Relaxed structures from a DFT study of interstitial Ni at the Si core of the basal 90° Shockley partial in SiC (P63mc)

They can include metastable forms and reference structures, such as a clean host or a free molecule. Learned potentials proposed many of the starting structures, and made any amorphous part.

The defect in the dipole's cell (C448NiSi448, charge -1, net moment 1 μB), relaxed in r2SCAN:
897
Lattice="19.5527 -20.1928 -1.5565 17.7566 20.1928 1.5522 0 0 12.3107" pbc="T T T"
Si 8.975 -2.389 -0.186
C 8.893 -5.509 -0.065
C 17.586 -17.969 -0.004
Si 19.376 -17.343 -0.003
C 19.46 -15.449 -0.007
Si 15.939 -14.805 -0.007
Si 21.248 -14.82 -0.009
C 15.972 -12.913 -0.01
C 21.289 -12.917 -0.013
Si 14.206 -12.287 -0.009
Si 19.515 -12.288 -0.011
Si 24.858 -12.299 -0.021
C 14.205 -10.411 -0.013
C 19.524 -10.395 -0.012
C 24.872 -10.387 -0.016
Si 12.43 -9.8 -0.015
Si 17.744 -9.769 -0.011
Si 23.09 -9.746 -0.014
Si 28.439 -9.749 -0.018
C 12.412 -7.924 -0.021
C 17.721 -7.876 -0.012
C 23.082 -7.836 -0.013
C 28.452 -7.82 -0.012
Si 8.886 -7.36 -0.037
Si 14.17 -7.289 -0.014
Si 19.492 -7.239 -0.012
Si 24.866 -7.184 -0.013
Si 30.248 -7.201 -0.019
C 14.126 -5.412 -0.012
C 19.434 -5.35 -0.012
C 24.836 -5.276 -0.01
C 30.281 -5.287 -0.021
Si 10.645 -4.892 -0.021
Si 5.419 -4.815 -0.022
Si 15.868 -4.752 -0.01
Si 21.202 -4.701 -0.014
Si 32.103 -4.691 -0.01
Si 26.63 -4.604 0.022
C 10.652 -3.06 -0.012
C 5.503 -2.928 -0.019
C 15.757 -2.861 -0.005
C 21.075 -2.809 -0.018
C 32.194 -2.787 -0.011
Si 13.977 -2.257 -0.001
Si 3.805 -2.238 0.012
Si 19.25 -2.197 -0.012
Si 24.638 -2.106 0.004
Si 30.398 -2.105 -0.018
C 13.769 -0.369 0.023
C 19.018 -0.313 -0.013
C 36.032 -0.305 0.012
C 26.569 -2.678 0.074
C 4.069 -0.345 0.075
Si 5.94 0.245 0.123
Si 11.981 0.228 0.067
Si 27.157 0.54 0.309
Si 9.403 0.204 1.2
C 8.077 -3.031 1.363
Si 25.059 0.524 1.434
C 8.965 2.097 1.412
C 20.243 -17.98 1.537
C 22.126 -15.462 1.53
C 16.807 -15.441 1.531
Si 18.585 -14.812 1.53
Si 23.925 -14.844 1.522
C 13.326 -12.9 1.53
C 18.626 -12.915 1.528
C 23.959 -12.931 1.52
Si 16.856 -12.291 1.528
Si 22.184 -12.288 1.525
C 11.551 -10.42 1.524
C 16.861 -10.405 1.526
C 22.197 -10.387 1.526
C 27.546 -10.4 1.52
Si 9.775 -9.817 1.521
Si 15.085 -9.784 1.526
Si 20.413 -9.758 1.527
Si 25.768 -9.74 1.523
C 9.767 -7.95 1.509
C 15.062 -7.9 1.523
C 20.395 -7.858 1.527
C 25.772 -7.817 1.526
Si 11.53 -7.333 1.524
Si 16.823 -7.261 1.526
Si 22.174 -7.215 1.526
Si 27.561 -7.169 1.534
C 6.264 -5.46 1.515
C 11.508 -5.47 1.527
C 16.766 -5.376 1.527
C 22.123 -5.321 1.527
C 27.571 -5.247 1.545
Si 8.035 -4.881 1.456
Si 13.239 -4.792 1.526
Si 18.519 -4.727 1.525
Si 23.903 -4.657 1.529
Si 29.406 -4.653 1.534
C 2.908 -2.873 1.543
C 13.161 -2.901 1.538
C 18.386 -2.835 1.52
C 23.783 -2.77 1.535
C 29.483 -2.756 1.54
Si 6.381 -2.359 1.526
Si 11.393 -2.313 1.523
Si 16.591 -2.218 1.533
Si 21.928 -2.165 1.525
Si 33.157 -2.181 1.527
C 21.637 -0.289 1.509
C 33.367 -0.287 1.527
Si 19.857 0.328 1.524
Si 35.17 0.332 1.54
C 14.369 2.178 1.545
C 19.704 2.223 1.532
C 24.896 2.387 1.542
Si 5.187 2.801 1.545
Si 10.748 2.759 1.513
Si 16.141 2.822 1.539
Si 21.452 2.865 1.53
C 5.253 4.703 1.535
C 10.686 4.662 1.528
C 16.061 4.713 1.537
C 21.386 4.751 1.535
C 31.922 4.768 1.547
Si 7.059 5.315 1.507
Si 12.467 5.317 1.536
Si 17.832 5.355 1.536
Si 23.139 5.406 1.537
C 7.082 7.237 1.525
C 12.444 7.227 1.538
C 17.797 7.25 1.538
C 23.115 7.285 1.538
C 28.428 7.309 1.545
Si 10.656 7.858 1.535
Si 16.014 7.868 1.539
Si 21.341 7.886 1.537
Si 26.652 7.906 1.544
C 10.663 9.774 1.539
C 16.013 9.762 1.542
C 21.332 9.764 1.539
C 26.647 9.769 1.535
Si 14.237 10.399 1.542
Si 19.563 10.394 1.541
Si 24.871 10.376 1.536
C 24.87 12.245 1.533
C 14.267 12.303 1.545
C 19.581 12.284 1.544
Si 16.055 12.926 1.546
Si 21.356 12.895 1.541
C 21.402 14.778 1.543
Si 27.676 -2.073 1.585
C 11.149 -0.423 1.589
C 1.364 -0.317 1.557
C 16.365 -0.332 1.551
Si 3.165 0.304 1.571
Si 14.553 0.284 1.578
Si 29.899 0.388 1.561
C 3.362 2.197 1.554
C 30.083 2.276 1.561
Si 31.854 2.88 1.551
Si 26.647 3.003 1.584
C 26.656 4.855 1.56
Si 28.426 5.439 1.554
C 16.12 14.818 1.55
Si 17.912 15.447 1.55
C 18.034 17.344 1.558
Si 16.288 17.992 1.558
C 28.137 -0.225 1.662
C 6.751 -0.523 1.759
C 8.28 -0.528 2.472
Si 8.812 -2.36 2.905
Si 8.886 -7.347 3.043
C 8.882 -5.485 3.019
Si 10.62 -4.837 3.047
C 21.029 -2.815 3.04
C 24.251 -0.242 2.973
Si 22.477 0.355 3.039
Si 7.942 2.723 2.971
C 7.956 4.646 3.025
C 17.587 -17.969 3.071
Si 19.375 -17.342 3.073
C 19.459 -15.449 3.069
Si 15.943 -14.803 3.071
Si 21.246 -14.819 3.067
C 15.975 -12.913 3.068
C 21.287 -12.916 3.064
Si 14.208 -12.289 3.068
Si 19.514 -12.288 3.066
Si 24.861 -12.3 3.057
C 14.208 -10.414 3.065
C 19.523 -10.396 3.065
C 24.874 -10.387 3.062
Si 12.433 -9.804 3.063
Si 17.743 -9.771 3.065
Si 28.44 -9.751 3.061
Si 23.093 -9.743 3.063
C 12.418 -7.934 3.057
C 17.719 -7.878 3.065
C 23.087 -7.831 3.065
C 28.457 -7.826 3.068
Si 14.172 -7.29 3.061
Si 19.488 -7.242 3.065
Si 24.875 -7.173 3.065
Si 30.257 -7.217 3.065
C 14.129 -5.412 3.061
C 19.425 -5.354 3.065
C 24.853 -5.257 3.067
C 30.305 -5.319 3.067
Si 5.419 -4.821 3.064
Si 15.868 -4.75 3.066
Si 21.189 -4.705 3.06
Si 32.123 -4.708 3.069
Si 26.662 -4.567 3.091
C 5.508 -2.942 3.073
C 10.576 -2.941 3.054
C 15.758 -2.856 3.072
C 32.253 -2.815 3.067
C 26.657 -2.603 3.119
Si 13.97 -2.25 3.081
Si 3.799 -2.248 3.082
Si 19.228 -2.196 3.056
Si 24.674 -2.077 3.068
Si 30.49 -2.147 3.069
C 13.684 -0.368 3.136
C 3.984 -0.349 3.113
C 19.004 -0.313 3.058
C 30.778 -0.262 3.07
C 36.025 -0.305 3.082
Si 5.773 0.242 3.147
Si 0.52 0.32 3.098
Si 17.218 0.311 3.076
Si 32.548 0.348 3.076
C 6.073 2.134 3.068
C 11.655 2.12 3.083
C 17.051 2.206 3.075
C 32.708 2.241 3.086
C 22.325 2.252 3.072
C 27.508 2.387 3.116
Si 2.495 2.833 3.095
Si 13.444 2.783 3.086
Si 18.807 2.845 3.07
Si 24.043 2.943 3.082
Si 29.26 2.936 3.1
Si 34.484 2.86 3.086
C 13.373 4.682 3.077
C 18.731 4.733 3.073
C 24.017 4.813 3.085
C 29.299 4.813 3.091
Si 9.759 5.284 3.063
Si 15.153 5.335 3.078
Si 20.494 5.376 3.073
Si 25.776 5.444 3.098
Si 31.063 5.411 3.087
C 9.76 7.212 3.073
C 15.123 7.237 3.078
C 20.461 7.264 3.076
C 25.767 7.311 3.085
Si 7.982 7.872 3.067
Si 13.336 7.86 3.079
Si 18.684 7.877 3.077
Si 23.993 7.898 3.08
Si 29.312 7.907 3.082
C 13.339 9.763 3.081
C 18.677 9.763 3.079
C 23.985 9.766 3.076
Si 11.562 10.417 3.076
Si 16.905 10.396 3.081
Si 22.215 10.387 3.078
C 11.586 12.333 3.077
C 16.931 12.293 3.084
C 22.223 12.267 3.079
Si 13.383 12.945 3.081
Si 18.711 12.915 3.084
Si 23.996 12.863 3.072
C 13.441 14.842 3.081
C 18.771 14.805 3.087
Si 20.553 15.425 3.085
Si 15.246 15.463 3.086
C 15.366 17.361 3.088
Si 18.933 17.978 3.098
Si 11.812 0.219 3.184
Si 27.334 0.519 3.253
Si 8.342 0.214 4.293
Si 25.142 0.465 4.448
C 8.063 -3.01 4.495
C 23.68 -2.791 4.529
C 8.795 2.084 4.502
C 20.243 -17.977 4.611
C 22.126 -15.46 4.604
C 16.811 -15.44 4.61
Si 18.588 -14.812 4.608
Si 23.924 -14.842 4.596
C 13.327 -12.899 4.608
C 18.627 -12.915 4.606
C 23.959 -12.93 4.596
Si 16.858 -12.289 4.606
Si 22.184 -12.287 4.601
C 11.552 -10.42 4.602
C 16.861 -10.404 4.604
C 22.197 -10.385 4.603
C 27.546 -10.4 4.597
Si 9.776 -9.817 4.596
Si 15.085 -9.782 4.603
Si 20.412 -9.76 4.604
Si 25.769 -9.735 4.601
C 9.768 -7.952 4.582
C 15.061 -7.897 4.602
C 20.392 -7.862 4.604
C 25.776 -7.808 4.604
Si 11.53 -7.33 4.587
Si 16.822 -7.26 4.603
Si 22.169 -7.219 4.603
Si 27.565 -7.157 4.608
C 6.264 -5.466 4.596
C 11.507 -5.464 4.58
C 16.764 -5.375 4.605
C 22.112 -5.331 4.601
C 27.584 -5.232 4.616
Si 8.026 -4.872 4.555
Si 13.246 -4.803 4.601
Si 18.517 -4.727 4.604
Si 23.887 -4.665 4.592
Si 29.425 -4.649 4.609
C 2.909 -2.867 4.622
C 13.177 -2.922 4.61
C 18.389 -2.834 4.603
C 29.566 -2.76 4.597
Si 11.413 -2.367 4.623
Si 6.384 -2.3 4.608
Si 16.594 -2.218 4.611
Si 21.861 -2.162 4.567
Si 33.175 -2.187 4.615
Si 27.789 -2.031 4.646
C 1.377 -0.317 4.646
C 16.381 -0.331 4.618
C 21.608 -0.285 4.57
C 33.392 -0.292 4.617
Si 14.579 0.286 4.636
Si 19.837 0.332 4.593
Si 35.18 0.331 4.622
Si 29.988 0.393 4.628
C 3.376 2.191 4.636
C 14.385 2.18 4.619
C 19.692 2.226 4.609
C 24.923 2.34 4.606
C 30.106 2.284 4.635
Si 10.679 2.687 4.597
Si 5.207 2.787 4.628
Si 16.148 2.825 4.616
Si 21.437 2.875 4.605
Si 31.867 2.885 4.628
Si 26.656 2.983 4.65
C 10.653 4.622 4.608
C 5.261 4.693 4.615
C 16.065 4.714 4.615
C 21.38 4.759 4.612
C 26.659 4.843 4.639
C 31.929 4.772 4.625
Si 7.067 5.302 4.587
Si 12.45 5.297 4.613
Si 17.834 5.357 4.614
Si 23.135 5.411 4.621
Si 28.427 5.434 4.629
C 7.085 7.23 4.603
C 12.437 7.216 4.615
C 17.799 7.251 4.616
C 23.113 7.287 4.62
C 28.428 7.306 4.621
Si 10.655 7.859 4.612
Si 16.015 7.869 4.617
Si 21.34 7.887 4.617
Si 26.652 7.904 4.623
C 10.665 9.774 4.616
C 16.013 9.762 4.619
C 21.331 9.765 4.617
C 26.646 9.767 4.613
Si 14.237 10.401 4.619
Si 19.562 10.394 4.619
Si 24.872 10.378 4.614
C 24.871 12.249 4.61
C 14.266 12.305 4.621
C 19.58 12.283 4.622
Si 16.053 12.927 4.622
Si 21.354 12.894 4.619
C 16.117 14.82 4.625
C 21.4 14.776 4.622
Si 17.91 15.448 4.627
C 18.031 17.346 4.634
Si 16.282 17.991 4.632
C 6.599 -0.402 4.688
C 28.263 -0.173 4.71
Si 3.192 0.299 4.67
C 11.019 -0.537 4.833
C 9.48 -0.556 5.512
Si 8.976 -2.389 5.97
C 19.464 -15.447 6.147
Si 15.946 -14.8 6.148
Si 21.25 -14.819 6.145
C 15.975 -12.909 6.146
C 21.29 -12.916 6.141
Si 14.209 -12.283 6.144
Si 19.516 -12.288 6.143
Si 24.859 -12.298 6.134
C 14.207 -10.408 6.142
C 19.523 -10.397 6.142
C 24.873 -10.385 6.138
Si 12.431 -9.799 6.14
Si 17.743 -9.77 6.142
Si 23.093 -9.74 6.141
Si 28.441 -9.749 6.137
C 12.412 -7.924 6.134
C 17.718 -7.877 6.142
C 23.089 -7.826 6.141
C 28.458 -7.824 6.143
Si 8.887 -7.359 6.118
Si 14.17 -7.289 6.141
Si 19.487 -7.243 6.142
Si 24.878 -7.157 6.14
Si 30.258 -7.213 6.146
C 8.893 -5.509 6.091
C 14.127 -5.411 6.144
C 19.425 -5.353 6.143
C 24.853 -5.226 6.139
Si 10.646 -4.892 6.134
Si 5.418 -4.815 6.133
Si 15.869 -4.752 6.145
Si 21.189 -4.707 6.14
C 10.653 -3.06 6.144
C 5.501 -2.928 6.136
C 21.046 -2.81 6.136
Si 19.233 -2.194 6.144
Si 24.233 -2.092 6.118
Ni 25.907 -0.901 6.101
C 19.012 -0.309 6.15
C 24.095 -0.203 6.058
Si 22.409 0.391 6.107
C 11.681 2.121 6.139
C 22.306 2.271 6.144
Si 7.953 2.727 6.09
Si 13.457 2.795 6.15
Si 24.051 2.915 6.141
C 7.959 4.65 6.124
Si 9.759 5.288 6.142
Si 7.982 7.873 6.145
C 17.597 -17.967 6.15
Si 19.383 -17.341 6.152
C 30.307 -5.314 6.152
Si 32.126 -4.708 6.153
Si 26.687 -4.521 6.156
C 15.762 -2.86 6.152
C 32.258 -2.813 6.159
C 26.932 -2.625 6.185
Si 13.98 -2.256 6.155
Si 3.803 -2.238 6.167
Si 30.493 -2.147 6.162
C 13.771 -0.368 6.179
C 4.066 -0.345 6.229
C 30.796 -0.259 6.171
C 36.035 -0.306 6.159
Si 11.983 0.228 6.223
Si 0.517 0.322 6.172
Si 17.212 0.311 6.163
Si 32.571 0.349 6.168
C 6.103 2.143 6.184
C 17.048 2.205 6.158
C 32.717 2.242 6.167
C 27.521 2.376 6.199
Si 2.493 2.837 6.169
Si 18.806 2.844 6.153
Si 29.276 2.937 6.176
Si 34.492 2.862 6.165
C 13.377 4.689 6.153
C 18.73 4.731 6.154
C 24.021 4.793 6.158
C 29.302 4.812 6.167
Si 15.156 5.338 6.153
Si 20.493 5.374 6.154
Si 25.779 5.431 6.175
Si 31.067 5.413 6.164
C 9.761 7.215 6.15
C 15.125 7.239 6.155
C 20.461 7.263 6.156
C 25.768 7.302 6.164
Si 13.337 7.859 6.153
Si 18.683 7.877 6.156
Si 23.994 7.896 6.159
Si 29.312 7.907 6.158
C 13.341 9.762 6.156
C 18.677 9.763 6.158
C 23.987 9.765 6.154
Si 11.564 10.414 6.157
Si 16.904 10.397 6.159
Si 22.216 10.386 6.155
C 11.591 12.325 6.162
C 16.93 12.294 6.162
C 22.223 12.266 6.156
Si 13.385 12.941 6.163
Si 18.71 12.916 6.161
Si 23.997 12.86 6.151
C 13.448 14.836 6.166
C 18.769 14.806 6.165
Si 20.553 15.428 6.163
Si 15.251 15.46 6.167
C 15.378 17.356 6.173
Si 18.933 17.979 6.177
Si 5.939 0.245 6.278
Si 27.482 0.522 6.303
Si 9.403 0.204 7.355
C 8.077 -3.031 7.517
Si 8.035 -4.881 7.611
Si 25.012 0.467 7.584
C 8.965 2.097 7.567
C 20.246 -17.978 7.694
C 22.127 -15.461 7.686
C 16.816 -15.434 7.687
Si 18.591 -14.808 7.685
Si 23.925 -14.843 7.677
C 13.329 -12.888 7.684
C 18.629 -12.912 7.683
C 23.959 -12.931 7.675
Si 16.86 -12.285 7.683
Si 22.184 -12.287 7.679
C 11.551 -10.419 7.679
C 16.862 -10.402 7.681
C 22.197 -10.386 7.679
C 27.546 -10.398 7.675
Si 9.775 -9.816 7.675
Si 15.085 -9.783 7.681
Si 20.411 -9.76 7.681
Si 25.768 -9.735 7.675
C 9.767 -7.949 7.664
C 15.062 -7.899 7.679
C 20.391 -7.863 7.681
C 25.774 -7.81 7.678
Si 11.531 -7.332 7.679
Si 16.822 -7.261 7.682
Si 22.168 -7.221 7.679
Si 27.565 -7.16 7.68
C 6.264 -5.46 7.67
C 11.509 -5.47 7.682
C 16.766 -5.375 7.684
C 22.109 -5.333 7.679
C 27.583 -5.241 7.687
Si 13.24 -4.792 7.682
Si 18.518 -4.727 7.683
Si 23.883 -4.672 7.68
Si 29.422 -4.643 7.694
C 2.907 -2.873 7.698
C 13.162 -2.9 7.694
C 18.391 -2.834 7.687
C 23.68 -2.796 7.715
C 29.559 -2.753 7.723
Si 6.38 -2.359 7.681
Si 11.393 -2.313 7.679
Si 16.593 -2.218 7.694
Si 21.865 -2.166 7.698
Si 33.176 -2.183 7.704
Si 27.772 -2.041 7.746
C 11.149 -0.423 7.745
C 1.362 -0.317 7.712
C 16.367 -0.332 7.712
C 21.638 -0.283 7.678
C 33.425 -0.29 7.697
Si 3.164 0.304 7.726
Si 14.553 0.284 7.736
Si 19.853 0.332 7.693
Si 35.201 0.332 7.701
Si 30.011 0.391 7.724
C 3.362 2.197 7.708
C 14.369 2.178 7.702
C 19.701 2.225 7.692
C 24.933 2.329 7.681
C 30.109 2.291 7.72
Si 5.187 2.802 7.7
Si 10.748 2.759 7.668
Si 16.14 2.822 7.697
Si 21.447 2.873 7.689
Si 31.876 2.89 7.707
Si 26.675 2.957 7.737
C 5.253 4.703 7.69
C 10.686 4.662 7.684
C 16.06 4.713 7.694
C 21.384 4.755 7.696
C 26.663 4.826 7.718
C 31.932 4.776 7.703
Si 7.059 5.315 7.663
Si 12.467 5.317 7.692
Si 17.832 5.356 7.693
Si 23.141 5.397 7.698
Si 28.426 5.441 7.7
C 7.082 7.238 7.68
C 12.445 7.227 7.694
C 17.797 7.25 7.695
C 23.116 7.278 7.697
C 28.426 7.31 7.696
Si 10.657 7.859 7.691
Si 16.014 7.869 7.695
Si 21.342 7.884 7.695
Si 26.652 7.905 7.698
C 10.665 9.774 7.696
C 16.013 9.762 7.697
C 21.333 9.762 7.695
C 26.647 9.769 7.69
Si 14.237 10.399 7.698
Si 19.563 10.393 7.696
Si 24.871 10.376 7.692
C 24.87 12.245 7.688
C 14.266 12.303 7.703
C 19.581 12.284 7.699
Si 16.053 12.926 7.702
Si 21.355 12.895 7.696
C 16.118 14.818 7.707
C 21.401 14.778 7.698
Si 17.911 15.447 7.706
C 18.033 17.343 7.714
Si 16.287 17.99 7.715
C 6.75 -0.522 7.914
C 28.245 -0.183 7.888
C 8.28 -0.528 8.627
Si 8.811 -2.36 9.06
Si 7.942 2.723 9.127
C 17.59 -17.965 9.231
Si 19.378 -17.34 9.231
C 19.461 -15.447 9.226
Si 15.954 -14.787 9.226
Si 21.247 -14.818 9.223
C 15.981 -12.901 9.224
C 21.288 -12.915 9.219
Si 14.21 -12.285 9.225
Si 19.515 -12.287 9.222
Si 24.86 -12.3 9.211
C 14.208 -10.411 9.221
C 19.523 -10.395 9.221
C 24.874 -10.387 9.215
Si 12.433 -9.804 9.218
Si 17.743 -9.77 9.221
Si 23.09 -9.746 9.218
Si 28.439 -9.747 9.216
C 12.418 -7.934 9.213
C 17.719 -7.877 9.221
C 23.083 -7.836 9.218
C 28.454 -7.819 9.223
Si 8.886 -7.346 9.198
Si 14.172 -7.29 9.217
Si 19.488 -7.242 9.22
Si 24.868 -7.181 9.217
Si 30.251 -7.201 9.232
C 8.882 -5.485 9.173
C 14.129 -5.412 9.217
C 19.427 -5.354 9.222
C 24.839 -5.271 9.213
C 30.29 -5.29 9.246
Si 5.419 -4.821 9.219
Si 10.62 -4.837 9.202
Si 15.869 -4.75 9.223
Si 21.191 -4.706 9.221
Si 32.117 -4.699 9.237
Si 26.64 -4.594 9.208
C 5.508 -2.942 9.228
C 10.575 -2.941 9.209
C 15.758 -2.857 9.23
C 21.039 -2.815 9.234
C 26.59 -2.667 9.192
Si 13.97 -2.25 9.238
Si 3.799 -2.248 9.237
Si 19.233 -2.198 9.232
Si 24.676 -2.107 9.171
C 19.012 -0.314 9.227
C 24.33 -0.242 9.174
C 30.872 -0.247 9.227
Si 17.222 0.311 9.239
Si 22.506 0.358 9.201
Si 32.605 0.357 9.238
C 6.073 2.134 9.223
C 11.654 2.12 9.239
C 17.053 2.205 9.234
C 22.342 2.248 9.222
C 32.73 2.254 9.244
Si 13.444 2.783 9.242
Si 18.809 2.844 9.23
Si 24.074 2.905 9.234
Si 34.5 2.868 9.241
C 7.956 4.647 9.18
C 13.372 4.682 9.233
C 18.731 4.732 9.232
C 24.03 4.784 9.238
C 29.306 4.847 9.238
Si 9.759 5.284 9.218
Si 15.152 5.335 9.234
Si 20.493 5.374 9.232
Si 25.783 5.432 9.248
Si 31.075 5.429 9.24
C 9.76 7.213 9.228
C 15.122 7.238 9.234
C 20.46 7.263 9.233
C 25.769 7.302 9.239
Si 7.982 7.874 9.223
Si 13.335 7.86 9.235
Si 18.683 7.877 9.233
Si 23.995 7.896 9.234
Si 29.311 7.907 9.236
C 13.34 9.764 9.238
C 18.677 9.763 9.235
C 23.987 9.765 9.231
Si 11.562 10.418 9.238
Si 16.905 10.397 9.237
Si 22.216 10.386 9.233
C 11.587 12.334 9.246
C 16.931 12.294 9.24
C 22.224 12.267 9.234
Si 13.384 12.944 9.244
Si 18.71 12.915 9.239
Si 23.996 12.864 9.227
C 18.77 14.804 9.244
Si 20.553 15.425 9.24
Si 15.251 15.461 9.249
C 32.24 -2.807 9.253
Si 30.474 -2.11 9.25
C 13.683 -0.368 9.292
C 3.983 -0.349 9.268
C 36.037 -0.304 9.25
Si 5.772 0.242 9.302
Si 11.811 0.219 9.34
Si 0.527 0.321 9.259
C 27.54 2.382 9.296
Si 2.497 2.834 9.251
Si 29.29 2.992 9.252
C 13.445 14.839 9.252
C 15.379 17.356 9.257
Si 18.932 17.978 9.254
Si 27.894 0.571 9.573
Si 8.341 0.214 10.448
C 9.767 -7.952 10.737
Si 11.529 -7.33 10.743
C 11.507 -5.465 10.735
Si 8.026 -4.872 10.71
C 8.063 -3.01 10.65
C 23.805 -2.761 10.74
C 21.656 -0.291 10.735
Si 25.09 0.383 10.743
Si 29.982 0.533 10.662
C 8.795 2.084 10.657
Si 7.067 5.302 10.742
C 20.241 -17.977 10.769
C 22.125 -15.46 10.761
C 16.81 -15.438 10.766
Si 18.588 -14.811 10.766
Si 23.924 -14.842 10.752
C 13.325 -12.898 10.763
C 18.627 -12.914 10.762
C 23.959 -12.93 10.751
Si 16.859 -12.286 10.764
Si 22.183 -12.288 10.757
C 11.551 -10.42 10.757
C 16.862 -10.402 10.762
C 22.196 -10.388 10.758
C 27.545 -10.4 10.752
Si 9.775 -9.817 10.75
Si 15.085 -9.782 10.76
Si 20.413 -9.758 10.759
Si 25.767 -9.74 10.755
C 15.062 -7.897 10.758
C 20.395 -7.858 10.759
C 25.769 -7.817 10.757
Si 16.823 -7.26 10.76
Si 22.174 -7.215 10.758
Si 27.555 -7.162 10.762
C 6.265 -5.466 10.751
C 16.766 -5.376 10.762
C 22.125 -5.319 10.757
C 27.547 -5.231 10.77
Si 13.245 -4.803 10.756
Si 18.52 -4.728 10.762
Si 23.908 -4.657 10.754
Si 29.358 -4.596 10.764
C 2.912 -2.867 10.779
C 13.175 -2.923 10.765
C 18.389 -2.836 10.767
C 29.364 -2.626 10.766
Si 11.411 -2.367 10.779
Si 6.384 -2.3 10.764
Si 16.594 -2.219 10.77
Si 21.937 -2.167 10.752
Si 33.167 -2.177 10.78
Si 27.377 -2.054 10.804
C 6.599 -0.402 10.843
C 1.38 -0.317 10.807
C 16.38 -0.333 10.774
C 33.397 -0.285 10.792
Si 3.193 0.3 10.827
Si 14.578 0.285 10.792
Si 19.864 0.327 10.755
Si 35.185 0.335 10.79
C 3.377 2.192 10.793
C 14.385 2.18 10.775
C 19.706 2.221 10.764
C 24.952 2.282 10.773
C 30.15 2.388 10.786
Si 10.679 2.687 10.752
Si 5.207 2.787 10.784
Si 16.148 2.825 10.772
Si 21.453 2.863 10.762
Si 31.9 2.929 10.783
Si 26.667 2.972 10.813
C 10.653 4.622 10.763
C 5.261 4.693 10.771
C 16.064 4.714 10.771
C 21.386 4.75 10.767
C 26.659 4.833 10.794
C 31.947 4.804 10.778
Si 12.45 5.298 10.769
Si 17.834 5.357 10.77
Si 23.139 5.404 10.769
Si 28.425 5.438 10.785
C 7.084 7.23 10.758
C 12.436 7.217 10.771
C 17.798 7.251 10.772
C 23.115 7.283 10.77
C 28.427 7.308 10.778
Si 10.654 7.859 10.768
Si 16.015 7.869 10.772
Si 21.341 7.886 10.771
Si 26.652 7.905 10.775
C 10.663 9.775 10.773
C 16.014 9.762 10.775
C 21.332 9.764 10.772
C 26.646 9.768 10.767
Si 14.238 10.401 10.776
Si 19.563 10.393 10.774
Si 24.872 10.379 10.768
C 14.267 12.305 10.781
C 19.581 12.283 10.777
C 24.871 12.25 10.765
Si 16.055 12.926 10.781
Si 21.355 12.895 10.774
C 16.12 14.819 10.786
C 21.4 14.776 10.777
Si 17.912 15.448 10.785
C 18.035 17.346 10.794
Si 16.288 17.992 10.797
C 26.872 -0.226 10.902
C 11.017 -0.537 10.989
C 9.479 -0.556 11.668
Si 7.953 2.727 12.245
C 24.22 -0.255 12.256
C 30.663 -0.217 12.274
Si 0.515 0.323 12.333
Si 17.216 0.309 12.314
Si 22.47 0.349 12.281
Si 32.507 0.363 12.301
C 6.104 2.143 12.339
C 11.681 2.121 12.294
C 17.052 2.204 12.311
C 22.332 2.247 12.297
C 32.708 2.251 12.322
Si 2.493 2.837 12.326
Si 13.456 2.795 12.305
Si 18.811 2.841 12.306
Si 24.057 2.926 12.299
Si 29.265 2.937 12.334
Si 34.488 2.863 12.322
C 7.959 4.65 12.28
C 13.377 4.689 12.308
C 18.732 4.73 12.308
C 24.022 4.8 12.303
C 29.293 4.813 12.326
Si 9.759 5.287 12.298
Si 15.155 5.339 12.308
Si 20.495 5.371 12.307
Si 25.777 5.441 12.324
Si 31.063 5.414 12.319
C 9.761 7.214 12.305
C 15.123 7.239 12.31
C 20.462 7.261 12.309
C 25.768 7.309 12.316
Si 7.982 7.873 12.3
Si 13.335 7.86 12.309
Si 18.684 7.876 12.311
Si 23.993 7.899 12.31
Si 29.311 7.908 12.316
C 13.339 9.763 12.312
C 18.678 9.763 12.313
C 23.986 9.766 12.307
Si 11.562 10.417 12.313
Si 16.906 10.396 12.314
Si 22.215 10.387 12.31
C 11.588 12.331 12.318
C 16.932 12.293 12.318
C 22.224 12.267 12.311
Si 13.384 12.946 12.321
Si 18.711 12.915 12.317
Si 23.997 12.861 12.306
C 13.443 14.842 12.328
C 18.772 14.805 12.321
Si 20.554 15.428 12.319
Si 15.248 15.463 12.325
C 15.372 17.36 12.334
Si 18.937 17.979 12.335
C 27.503 2.361 12.364
